Relaxed structures from a DFT study of a vacancy of In beside a vacancy of Se in free-standing monolayer InSe

They can include metastable forms and reference structures, such as a clean host or a free molecule. Learned potentials proposed many of the starting structures, and made any amorphous part.

A slab (71 In and 71 Se atoms, charge -1), relaxed in HSE06:
142
Lattice="24.2335 0 0 -12.1167 20.9868 0 0 0 21" pbc="T T F"
Se 12.115 16.211 7.66
Se -8.017 16.256 7.722
Se 8.019 16.259 7.725
Se -6.045 19.812 7.745
Se 3.95 2.395 7.842
Se 20.284 2.393 7.847
Se 6.051 19.812 7.752
Se 8.031 2.352 7.931
Se 12.117 2.354 7.921
Se 16.205 2.352 7.933
Se 6.017 5.82 7.944
Se 10.081 5.822 7.929
Se 14.153 5.821 7.93
Se 18.217 5.819 7.947
Se -4.01 9.288 7.933
Se 0 9.298 7.944
Se 4.01 9.289 7.931
Se 8.059 9.294 7.906
Se 12.117 9.295 7.906
Se 16.175 9.293 7.908
Se -6.033 12.784 7.872
Se -2.01 12.816 7.887
Se 2.01 12.816 7.886
Se 6.033 12.785 7.87
Se 10.08 12.774 7.861
Se 14.153 12.774 7.862
Se -4.025 16.32 7.853
Se 0.001 16.331 7.867
Se 4.026 16.321 7.854
Se -2.022 19.844 7.877
Se 2.024 19.844 7.878
Se -1.959 5.755 7.972
Se 1.959 5.757 7.968
Se -10.249 19.815 8.096
Se 10.257 19.817 8.113
Se 0.001 1.941 8.554
In 14.145 17.342 8.946
In 4.058 0.02 8.998
In 20.178 0.022 9.011
In 10.089 17.34 8.958
In -6.083 17.503 9.039
In 6.084 17.502 9.046
In 12.117 0.008 9.143
In 10.084 10.463 9.143
In 14.149 10.462 9.144
In -8.06 13.984 9.081
In -4.034 13.991 9.117
In 0 14.002 9.133
In 4.034 13.992 9.117
In 8.06 13.984 9.081
In 12.116 13.979 9.062
In -2.021 17.503 9.113
In 2.021 17.503 9.114
In -4.088 20.97 9.111
In 4.09 20.97 9.114
In 5.955 3.468 9.172
In 10.072 3.487 9.176
In 14.163 3.487 9.178
In 18.279 3.467 9.179
In -3.969 6.948 9.197
In 3.969 6.949 9.196
In 0.001 6.971 9.249
In 8.044 6.972 9.18
In 12.117 6.971 9.174
In 16.19 6.971 9.181
In -6.037 10.466 9.155
In -2.007 10.493 9.172
In 2.007 10.493 9.171
In 6.037 10.467 9.153
In 2.04 3.466 9.398
In 22.195 3.463 9.399
In 12.123 20.647 9.959
In 10.143 17.481 11.731
In 14.084 17.474 11.72
In 4.004 0.112 11.764
In 20.231 0.108 11.778
In -6.119 17.548 11.847
In 7.991 0.001 11.917
In 12.116 0.015 11.94
In 16.24 0 11.92
In 10.091 10.493 11.94
In 14.142 10.493 11.94
In -4.057 14.034 11.914
In -0.001 14.035 11.933
In 4.056 14.034 11.913
In 12.116 14.043 11.868
In -8.096 14.055 11.886
In 8.094 14.055 11.886
In -2.036 17.525 11.91
In 2.034 17.525 11.912
In 6.117 17.547 11.854
In 5.847 3.475 11.983
In 10.047 3.487 11.975
In 14.186 3.486 11.976
In 18.386 3.476 11.989
In -3.97 6.983 12.001
In 3.97 6.982 11.999
In 8.04 6.978 11.978
In 12.117 6.979 11.974
In 16.193 6.978 11.98
In -6.056 10.512 11.953
In -2.024 10.543 11.97
In 2.023 10.543 11.968
In 6.056 10.512 11.951
In 0.001 7.063 12.059
In -1.522 3.497 12.18
In 1.517 3.497 12.179
Se -10.485 20.064 12.229
Se 10.479 20.061 12.25
Se 10.104 12.86 13.132
Se 14.128 12.86 13.133
Se -8.144 16.411 13.109
Se -4.095 16.386 13.126
Se 4.091 16.384 13.127
Se 8.14 16.406 13.114
Se 12.118 16.378 13.112
Se -6.185 19.852 13.136
Se 6.178 19.85 13.142
Se 3.789 2.312 13.213
Se 7.971 2.331 13.166
Se 12.116 2.34 13.2
Se 16.26 2.331 13.169
Se 20.442 2.315 13.219
Se 6.012 5.819 13.226
Se 10.08 5.824 13.223
Se 14.152 5.824 13.224
Se 18.221 5.82 13.228
Se 8.072 9.334 13.206
Se 12.116 9.333 13.198
Se 16.161 9.334 13.207
Se -4.038 9.362 13.214
Se 4.038 9.361 13.211
Se -6.087 12.877 13.16
Se -2.036 12.897 13.191
Se 2.034 12.897 13.191
Se 6.085 12.876 13.159
Se -0.001 16.377 13.169
Se -2.06 19.854 13.161
Se 2.056 19.854 13.163
Se -1.985 5.897 13.34
Se 1.986 5.897 13.34
Se 0 9.432 13.253

A slab (71 In and 71 Se atoms, charge +2, net moment 1 μB), relaxed in r2SCAN+rVV10:
142
Lattice="24.0428 0 0 -12.0214 20.8217 0 0 0 21" pbc="T T F"
Se 4.104 2.393 7.572
Se -7.905 16.082 7.588
Se -5.849 19.614 7.557
Se -3.929 16.144 7.749
Se -9.943 19.628 7.668
Se 8.08 2.32 7.772
Se 12.078 2.31 7.85
Se 2.005 5.841 7.781
Se 6.038 5.821 7.825
Se 10.048 5.791 7.837
Se 8.026 9.261 7.85
Se -5.97 12.659 7.815
Se -1.966 12.682 7.84
Se 10.007 12.699 7.839
Se 14.04 12.689 7.802
Se 11.958 16.145 7.798
Se 0.053 16.173 7.839
Se -1.917 19.652 7.787
Se 16.085 2.301 7.941
Se 18.067 5.747 7.949
Se 14.059 5.769 7.885
Se -3.974 9.191 7.902
Se 0.009 9.225 7.892
Se 12.037 9.242 7.854
Se 16.054 9.22 7.867
Se 4.017 9.266 7.859
Se 2.026 12.714 7.871
Se 6.009 12.722 7.863
Se 4.038 16.195 7.9
Se 2.07 19.658 7.89
Se 20.076 2.264 7.989
Se -1.966 5.696 7.965
Se 8.018 16.208 8.014
Se 6.1 19.67 7.987
Se 0.089 2.077 8.314
Se 10.2 19.721 8.389
In 4.195 0.014 8.731
In -9.897 17.227 8.805
In 2.177 3.514 8.926
In -5.969 17.33 8.911
In 6.069 3.472 9.011
In -7.976 13.855 9.036
In -3.955 20.795 8.995
In 10.064 3.472 9.096
In 12.043 6.935 9.139
In 4.032 6.955 9.102
In 8.055 6.951 9.118
In -5.992 10.379 9.143
In 2.016 10.411 9.148
In 6.03 10.409 9.137
In 10.036 10.393 9.133
In 14.045 10.393 9.121
In 12.039 13.821 9.083
In -3.979 13.857 9.077
In 0.012 13.87 9.131
In -1.97 17.337 9.065
In 0.039 20.818 9.125
In 22.064 3.408 9.228
In 14.047 3.466 9.17
In 18.051 3.458 9.245
In -3.987 6.913 9.216
In 0.033 6.933 9.169
In 16.037 6.933 9.179
In -1.991 10.402 9.161
In 8.018 13.814 9.161
In 4.016 13.872 9.164
In 2.015 17.341 9.161
In 5.976 17.354 9.243
In 4.034 20.81 9.212
In 10.068 17.245 9.254
In 20.006 0.032 9.395
In -11.592 20.528 9.485
In 4.007 0.092 11.486
In 13.976 17.378 11.565
In 2.511 3.764 11.672
In -6.051 17.377 11.702
In 6.068 3.461 11.816
In -8.046 13.96 11.83
In -2.033 17.353 11.85
In -4.074 20.801 11.787
In 10.03 3.473 11.882
In 8.041 6.948 11.903
In 12.022 6.947 11.928
In 4.038 6.983 11.906
In -2.011 10.431 11.945
In 1.994 10.416 11.933
In 6.023 10.411 11.926
In 10.031 10.412 11.922
In 14.028 10.429 11.909
In 18.005 10.451 11.929
In 8.004 13.831 11.942
In -4.024 13.9 11.861
In -0.02 13.884 11.918
In 12.024 13.877 11.868
In 1.963 17.343 11.948
Se -10.575 20.082 11.884
In -0.047 20.819 11.91
In 13.997 3.477 11.956
In 17.959 3.484 12.043
In 21.595 3.672 11.961
In 0.005 6.943 11.954
In 16.005 6.965 11.966
In 19.993 6.997 12.011
In 3.991 13.868 11.952
In 5.932 17.355 12.029
In 3.951 20.809 11.998
In 9.986 17.429 12.109
In 7.935 20.815 12.176
Se -8.104 16.355 13.008
Se -6.196 19.697 12.962
Se 10.13 19.804 13.011
Se 4.018 2.225 13.079
Se 8.001 2.276 13.104
Se 6.015 5.748 13.137
Se -6.058 12.803 13.138
Se 14.04 12.771 13.145
Se -4.097 16.248 13.072
Se 12.123 16.256 13.067
Se -2.1 19.667 13.121
Se 11.988 2.303 13.202
Se 2.019 5.757 13.236
Se 10.014 5.769 13.188
Se 14.01 5.79 13.23
Se -0.004 9.246 13.22
Se 4.008 9.25 13.206
Se 8.023 9.25 13.197
Se -4.027 9.307 13.243
Se 12.033 9.267 13.197
Se 16.018 9.288 13.218
Se 1.976 12.718 13.214
Se 5.998 12.707 13.231
Se 10.048 12.739 13.196
Se -2.041 12.753 13.191
Se -0.065 16.199 13.185
Se 7.979 16.159 13.207
Se 1.927 19.654 13.229
Se 15.976 2.307 13.281
Se -1.993 5.822 13.322
Se 18.006 5.815 13.279
Se 3.942 16.165 13.262
Se 19.962 2.343 13.443
Se 5.905 19.641 13.352

A slab (71 In and 71 Se atoms, charge +2, net moment 1 μB), relaxed in rev-vdW-DF2:
142
Lattice="24.2958 0 0 -12.1479 21.0408 0 0 0 21" pbc="T T F"
Se -5.915 19.823 7.537
Se 4.146 2.421 7.555
Se -7.992 16.253 7.567
Se -10.058 19.839 7.63
Se -3.975 16.317 7.727
Se 8.161 2.35 7.752
Se 12.201 2.338 7.83
Se 2.024 5.909 7.764
Se 6.101 5.886 7.801
Se 10.151 5.854 7.817
Se 12.16 9.342 7.835
Se 16.219 9.32 7.849
Se 4.057 9.366 7.838
Se 8.109 9.361 7.828
Se -6.038 12.796 7.797
Se -1.992 12.818 7.822
Se 2.043 12.85 7.848
Se 10.111 12.836 7.818
Se 14.184 12.824 7.781
Se 6.071 12.858 7.84
Se 0.05 16.347 7.818
Se 12.075 16.316 7.776
Se -1.943 19.863 7.769
Se 16.25 2.329 7.92
Se -1.991 5.767 7.946
Se 14.203 5.834 7.866
Se 18.253 5.811 7.928
Se -4.02 9.292 7.884
Se 0.006 9.327 7.871
Se 4.077 16.368 7.875
Se 2.088 19.869 7.867
Se 20.281 2.287 7.985
Se 8.104 16.381 7.981
Se 6.165 19.882 7.982
Se 0.084 2.095 8.256
Se 10.303 19.926 8.342
In 4.225 0.009 8.717
In -10.011 17.415 8.783
In 2.183 3.548 8.902
In -6.035 17.514 8.905
In 6.132 3.515 9.006
In -8.067 14.003 9.032
In -4.003 21.02 8.99
In 12.185 -0.001 9.117
In 10.166 3.512 9.091
In 4.078 7.031 9.098
In 8.137 7.028 9.111
In 12.166 7.012 9.134
In -6.059 10.493 9.139
In 2.035 10.523 9.142
In 6.092 10.521 9.13
In 10.138 10.507 9.127
In 14.188 10.506 9.116
In -4.026 14.007 9.072
In 0.01 14.019 9.123
In 8.1 13.969 9.148
In 12.163 13.972 9.076
In -1.995 17.523 9.058
In -1.99 3.446 9.204
In 14.191 3.506 9.164
In 18.233 3.501 9.243
In -4.037 6.991 9.212
In 0.031 7.014 9.167
In 16.203 7.009 9.174
In -2.016 10.514 9.156
In 4.056 14.02 9.153
In 2.035 17.527 9.151
In 6.044 17.53 9.228
In 4.071 21.034 9.206
In 10.169 17.43 9.266
In 20.232 0.024 9.404
In -11.731 20.744 9.465
In 4.03 0.09 11.496
In 14.112 17.56 11.567
In 2.506 3.795 11.68
In -6.121 17.563 11.716
In 6.122 3.505 11.831
In -8.136 14.108 11.847
In -4.125 21.026 11.802
In 12.098 0.001 11.925
In 10.13 3.512 11.898
In 8.123 7.024 11.918
In 12.145 7.023 11.944
In 4.082 7.055 11.922
In 2.014 10.528 11.949
In 6.085 10.523 11.939
In 10.133 10.526 11.937
In 14.171 10.542 11.926
In 18.192 10.563 11.947
In -0.022 14.033 11.932
In 12.148 14.027 11.885
In -4.071 14.051 11.878
In -2.06 17.539 11.865
Se -10.716 20.3 11.895
In 14.142 3.516 11.973
In 21.849 3.706 11.972
In 0.003 7.024 11.974
In 16.171 7.041 11.983
In 20.197 7.07 12.028
In -2.036 10.543 11.963
In 4.032 14.016 11.962
In 8.088 13.984 11.954
In 1.983 17.53 11.959
In 6 17.53 12.039
In 3.991 21.035 12.012
In 18.145 3.527 12.06
In 10.093 17.607 12.115
In 8.046 21.026 12.21
Se -8.196 16.532 13.032
Se -6.27 19.908 12.986
Se 4.051 2.25 13.099
Se 8.077 2.305 13.135
Se -4.144 16.423 13.103
Se 12.251 16.427 13.101
Se -2.127 19.879 13.148
Se 10.254 20.002 13.066
Se 12.11 2.331 13.232
Se 6.079 5.813 13.171
Se 10.117 5.833 13.218
Se 4.049 9.349 13.234
Se 8.105 9.35 13.226
Se 12.156 9.367 13.226
Se 16.183 9.389 13.248
Se -6.124 12.941 13.17
Se -2.065 12.892 13.219
Se 1.996 12.856 13.241
Se 10.15 12.876 13.225
Se 14.184 12.907 13.178
Se 8.063 16.331 13.242
Se -0.067 16.374 13.211
Se 16.143 2.335 13.313
Se 2.039 5.822 13.262
Se -2.017 5.889 13.349
Se 14.153 5.854 13.26
Se 18.191 5.879 13.314
Se -4.072 9.407 13.275
Se -0.006 9.351 13.254
Se 6.06 12.844 13.255
Se 3.983 16.338 13.286
Se 1.947 19.864 13.257
Se 5.971 19.848 13.367
Se 20.176 2.371 13.463

A slab (71 In and 71 Se atoms, charge +1), relaxed in rev-vdW-DF2:
142
Lattice="24.2958 0 0 -12.1479 21.0408 0 0 0 21" pbc="T T F"
Se 20.246 2.354 7.749
Se -8.057 16.321 7.696
Se 8.058 16.321 7.691
Se 12.149 16.294 7.656
Se -6.056 19.84 7.704
Se 6.055 19.84 7.699
Se 8.091 2.328 7.833
Se 12.148 2.332 7.813
Se 16.204 2.329 7.831
Se 4.051 2.353 7.755
Se 10.119 5.839 7.83
Se 14.177 5.839 7.83
Se 8.093 9.334 7.827
Se 12.148 9.34 7.823
Se 16.203 9.335 7.828
Se -6.06 12.825 7.816
Se -2.017 12.824 7.829
Se 2.016 12.824 7.828
Se 6.06 12.825 7.813
Se 10.113 12.834 7.805
Se 14.183 12.834 7.807
Se -4.037 16.34 7.799
Se 0 16.339 7.803
Se 4.036 16.339 7.796
Se -2.022 19.861 7.808
Se 2.021 19.861 7.806
Se -1.993 5.806 7.878
Se 1.993 5.805 7.879
Se 6.062 5.837 7.871
Se 18.234 5.838 7.87
Se -4.035 9.315 7.865
Se 0 9.306 7.888
Se 4.035 9.315 7.863
Se -10.314 19.913 8.141
Se 10.316 19.913 8.136
Se 0.001 1.94 8.639
In 10.114 17.393 8.99
In 14.182 17.393 8.993
In -6.086 17.519 9.039
In 6.086 17.519 9.034
In -8.049 21.018 9.008
In 8.05 21.019 9.001
In 2.088 3.471 9.111
In 6.068 3.482 9.118
In 10.129 3.499 9.11
In 14.167 3.499 9.109
In 18.229 3.481 9.114
In 22.209 3.47 9.107
In 8.11 7.013 9.133
In 12.148 7.01 9.118
In 16.185 7.013 9.133
In 2.026 10.513 9.149
In 6.078 10.505 9.123
In 10.122 10.512 9.11
In 14.173 10.511 9.111
In 18.217 10.505 9.125
In -8.088 14.028 9.074
In -4.045 14.01 9.103
In 0 14.014 9.114
In 4.045 14.01 9.1
In 8.089 14.028 9.07
In 12.148 14.027 9.061
In -2.02 17.517 9.091
In 2.02 17.517 9.089
In -4.072 21.001 9.078
In 0 21.031 9.1
In 4.073 21.001 9.074
In 0 6.995 9.195
In 4.044 6.994 9.161
In 20.252 6.994 9.161
In -2.026 10.513 9.15
In 12.146 20.604 10.111
In 4.102 0.043 11.783
In 20.194 0.043 11.776
In 6.101 17.547 11.849
In 10.154 17.521 11.779
In 14.143 17.52 11.782
In 6.131 3.496 11.941
In 10.142 3.506 11.916
In 14.153 3.506 11.915
In 18.164 3.496 11.937
In 2.544 3.766 11.86
In 21.75 3.768 11.856
In 8.124 7.032 11.939
In 12.148 7.024 11.928
In 16.172 7.032 11.939
In 6.103 10.55 11.93
In 10.131 10.543 11.916
In 14.165 10.543 11.917
In 18.193 10.55 11.932
In -4.056 14.035 11.908
In 0 14.033 11.923
In 4.056 14.035 11.905
In -8.117 14.089 11.889
In 8.117 14.089 11.886
In 12.148 14.09 11.876
In -6.102 17.547 11.855
In -2.026 17.528 11.896
In 2.025 17.528 11.895
In -4.079 21.005 11.893
In 0 21.034 11.907
In 4.079 21.005 11.889
In 0 7.009 12.002
In 4.083 7.064 11.981
In 20.212 7.064 11.981
In -2.026 10.537 11.956
In 2.026 10.537 11.954
Se -10.468 20.149 12.361
Se 10.468 20.151 12.357
Se 8.123 2.305 13.202
Se 12.148 2.325 13.214
Se 16.173 2.305 13.199
Se 6.096 5.839 13.23
Se 10.131 5.837 13.221
Se 14.164 5.837 13.221
Se 18.199 5.839 13.229
Se 4.069 9.387 13.248
Se 8.113 9.369 13.225
Se 12.148 9.366 13.212
Se 16.182 9.368 13.226
Se -6.102 12.899 13.195
Se -2.032 12.878 13.223
Se 2.033 12.878 13.222
Se 6.102 12.899 13.191
Se 10.133 12.901 13.169
Se 14.162 12.901 13.171
Se -8.14 16.445 13.173
Se -4.08 16.387 13.166
Se 0.001 16.373 13.2
Se 4.08 16.388 13.163
Se 8.14 16.446 13.168
Se 12.147 16.434 13.177
Se -6.132 19.867 13.184
Se -2.039 19.867 13.184
Se 2.039 19.867 13.182
Se 6.133 19.867 13.178
Se 4.117 2.28 13.31
Se 20.178 2.28 13.304
Se -2.038 5.868 13.344
Se 2.038 5.87 13.344
Se -4.068 9.386 13.25
Se 0 9.356 13.255

A slab (71 In and 71 Se atoms, net moment 1 μB), relaxed in rev-vdW-DF2:
142
Lattice="24.2958 0 0 -12.1479 21.0408 0 0 0 21" pbc="T T F"
Se 12.148 16.254 7.625
Se -8.038 16.293 7.686
Se 8.038 16.293 7.687
Se -6.045 19.843 7.692
Se 6.046 19.843 7.694
Se 4.007 2.376 7.828
Se 20.289 2.376 7.826
Se -6.048 12.807 7.841
Se 6.048 12.807 7.841
Se 10.106 12.807 7.824
Se 14.19 12.807 7.824
Se -4.03 16.343 7.817
Se 4.031 16.344 7.817
Se 0 16.351 7.831
Se -2.023 19.878 7.837
Se 2.023 19.878 7.837
Se 8.069 2.344 7.881
Se 12.148 2.347 7.874
Se 16.227 2.344 7.882
Se 6.047 5.838 7.907
Se 10.112 5.833 7.891
Se 14.184 5.833 7.891
Se 18.249 5.838 7.907
Se -4.02 9.303 7.913
Se 0 9.309 7.93
Se 4.02 9.304 7.913
Se 8.082 9.319 7.875
Se 12.148 9.321 7.868
Se 16.214 9.318 7.875
Se -2.013 12.829 7.864
Se 2.013 12.829 7.864
Se -1.967 5.783 7.992
Se 1.968 5.783 7.993
Se -10.284 19.867 8.068
Se 10.285 19.867 8.07
Se -0.001 1.891 8.459
In 10.113 17.367 8.956
In 14.183 17.368 8.955
In -6.09 17.53 9.035
In 6.091 17.53 9.037
In -8.054 21.007 8.999
In 8.054 21.008 9.001
In 10.116 10.493 9.146
In 14.18 10.493 9.146
In -8.081 14.014 9.082
In -4.044 14.016 9.125
In 0 14.026 9.145
In 4.044 14.016 9.125
In 8.081 14.014 9.083
In 12.148 14.01 9.06
In -2.022 17.532 9.113
In 2.022 17.532 9.113
In -4.088 21.009 9.103
In 0 21.038 9.139
In 4.088 21.008 9.103
In 2.014 3.422 9.246
In 22.281 3.422 9.246
In 6.032 3.488 9.175
In 10.111 3.491 9.172
In 14.185 3.491 9.172
In 18.264 3.488 9.175
In -4.028 6.978 9.222
In 4.029 6.978 9.223
In 8.086 6.996 9.185
In 12.148 6.994 9.173
In 16.21 6.996 9.184
In -2.017 10.515 9.195
In 2.017 10.515 9.195
In 6.061 10.492 9.167
In 18.235 10.491 9.166
In 0 7.02 9.304
In 12.148 20.626 9.985
In 10.164 17.514 11.741
In 14.132 17.514 11.739
In 4.058 0.071 11.769
In 20.238 0.07 11.771
In 12.148 0.005 11.944
In -8.116 14.085 11.896
In -4.066 14.057 11.929
In 4.065 14.057 11.929
In 8.115 14.084 11.897
In 12.148 14.077 11.874
In -6.12 17.578 11.852
In -2.034 17.553 11.918
In 2.034 17.553 11.919
In 6.12 17.577 11.853
In -4.116 21.028 11.919
In 4.115 21.028 11.918
In 5.954 3.505 11.988
In 10.093 3.494 11.979
In 14.203 3.494 11.979
In 18.343 3.504 11.988
In -4.031 7.014 12.031
In 4.031 7.014 12.031
In 8.087 7.007 11.992
In 12.148 7.004 11.982
In 16.209 7.007 11.991
In -6.08 10.536 11.973
In 6.08 10.536 11.974
In 10.123 10.525 11.951
In 14.173 10.525 11.951
In -2.03 10.562 12.002
In 2.03 10.562 12.002
In 0 14.057 11.953
In -1.701 3.533 12.093
In 1.694 3.531 12.094
In 0 7.091 12.111
Se -10.5 20.133 12.282
Se 10.499 20.133 12.284
Se 3.867 2.319 13.209
Se 8.026 2.32 13.22
Se 12.148 2.333 13.248
Se 16.27 2.32 13.219
Se 20.427 2.318 13.212
Se 12.148 9.36 13.248
Se -6.104 12.906 13.213
Se 6.104 12.906 13.213
Se 10.134 12.898 13.18
Se 14.162 12.898 13.18
Se -4.1 16.417 13.173
Se 0 16.405 13.22
Se 4.1 16.416 13.174
Se 12.148 16.427 13.153
Se -8.157 16.453 13.154
Se 8.156 16.452 13.156
Se -6.177 19.887 13.188
Se -2.058 19.89 13.204
Se 2.058 19.89 13.204
Se 6.176 19.887 13.188
Se 6.061 5.834 13.292
Se 10.117 5.833 13.27
Se 14.179 5.833 13.27
Se 18.235 5.834 13.291
Se -4.054 9.38 13.283
Se 0 9.449 13.336
Se 4.054 9.38 13.284
Se 8.103 9.361 13.261
Se 16.193 9.361 13.26
Se -2.042 12.919 13.251
Se 2.041 12.919 13.251
Se -2.008 5.881 13.375
Se 2.008 5.88 13.374

A slab (71 In and 71 Se atoms, charge -1), relaxed in rev-vdW-DF2:
142
Lattice="24.2958 0 0 -12.1479 21.0408 0 0 0 21" pbc="T T F"
Se 8.016 16.254 7.628
Se 5.945 19.845 7.6
Se 20.279 2.456 7.709
Se 10.047 19.812 7.659
Se 6.045 12.795 7.844
Se 10.125 12.807 7.843
Se 3.994 16.338 7.783
Se 12.254 16.295 7.75
Se 1.962 19.885 7.841
Se 12.111 2.348 7.927
Se 16.194 2.366 7.865
Se -1.992 5.825 7.895
Se 10.094 5.819 7.946
Se 14.165 5.841 7.913
Se 18.229 5.866 7.887
Se -4.039 9.349 7.903
Se -0.005 9.336 7.913
Se 4.019 9.296 7.923
Se 8.077 9.301 7.908
Se 12.147 9.319 7.906
Se 16.203 9.337 7.904
Se 1.999 12.841 7.869
Se 14.201 12.821 7.889
Se -6.066 12.85 7.907
Se -2.037 12.866 7.902
Se -8.102 16.37 7.935
Se -4.088 16.385 7.946
Se -0.042 16.37 7.876
Se -2.086 19.885 7.932
Se 3.968 2.279 7.998
Se 8.03 2.329 7.997
Se 1.967 5.755 7.966
Se 6.028 5.794 7.969
Se -6.178 19.877 8
Se -0.074 2.135 8.202
Se -10.284 19.86 8.269
In 20.118 0.038 8.803
In 10.084 17.409 8.823
In 6.07 17.539 8.955
In 18.281 3.495 9.118
In 4.039 14.02 9.114
In 8.08 14.004 9.076
In 12.15 14.011 9.114
In 2.009 17.538 9.115
In 4.043 21.024 9.068
In 10.081 3.486 9.246
In 14.17 3.496 9.189
In -4.007 6.993 9.171
In -0.016 6.999 9.235
In 3.978 6.954 9.229
In 8.057 6.976 9.23
In 12.135 6.989 9.21
In 16.208 7 9.193
In -6.065 10.509 9.192
In -2.019 10.523 9.192
In 2.01 10.514 9.19
In 6.048 10.482 9.183
In 10.109 10.489 9.171
In 14.176 10.498 9.191
In -8.091 14.023 9.196
In -4.056 14.034 9.205
In -0.006 14.034 9.172
In -2.045 17.541 9.207
In -0.035 21.039 9.19
In 5.97 3.461 9.285
In 22.2 3.523 9.336
In 14.149 17.411 9.328
In -6.111 17.539 9.274
In -4.12 21.018 9.26
In 4.004 0.016 9.427
In 1.989 3.442 9.404
In 11.806 20.827 9.38
In 20.408 0.114 11.572
In 10.283 17.587 11.599
In 6.164 17.599 11.763
In 16.335 0.003 11.877
In 18.43 3.476 11.936
In 4.089 14.073 11.917
In 8.153 14.116 11.887
In 12.158 14.065 11.926
In 2.076 17.564 11.92
Se 10.842 20.301 11.871
In 12.191 0.005 11.995
In 14.226 3.489 11.995
In -3.98 6.979 11.98
In 3.996 6.99 12.038
In 8.064 6.991 12.036
In 12.149 6.992 12.018
In 16.234 6.985 11.998
In -0.004 7.066 12.049
In -6.051 10.507 11.997
In -2.013 10.547 11.998
In 6.082 10.544 11.988
In 10.118 10.516 11.976
In 14.179 10.512 11.996
In 2.04 10.559 11.995
In -8.079 14.036 12.004
In -4.041 14.044 12.012
In 0.026 14.057 11.979
In -2.003 17.554 12.013
In -1.499 3.438 12.145
In 5.88 3.475 12.1
In 10.08 3.488 12.054
In -10.09 17.604 12.128
In -6.089 17.557 12.086
In -4.078 21.03 12.068
In 1.539 3.434 12.21
In -8.215 21.016 12.225
Se 8.24 16.543 13.041
Se 6.334 19.927 13.037
Se 20.51 2.257 13.146
Se 4.171 16.446 13.14
Se 16.33 2.322 13.184
Se 6.133 12.939 13.2
Se 10.122 12.889 13.202
Se 12.057 16.407 13.198
Se 2.148 19.901 13.201
Se 8.019 2.347 13.324
Se 12.177 2.339 13.287
Se 6.033 5.849 13.337
Se 10.115 5.843 13.318
Se 14.198 5.827 13.288
Se 18.279 5.803 13.251
Se -1.993 5.855 13.329
Se -4.024 9.337 13.27
Se 16.211 9.335 13.279
Se 0.016 9.425 13.307
Se 4.057 9.381 13.28
Se 8.096 9.362 13.284
Se 12.143 9.351 13.279
Se -6.057 12.841 13.288
Se -1.995 12.892 13.283
Se 2.081 12.922 13.251
Se 14.154 12.871 13.25
Se -4.016 16.374 13.31
Se 0.069 16.403 13.254
Se -10.24 19.88 13.312
Se -1.977 19.89 13.303
Se 3.796 2.383 13.394
Se 1.975 5.873 13.356
Se -8.075 16.315 13.36
Se -6.058 19.874 13.4
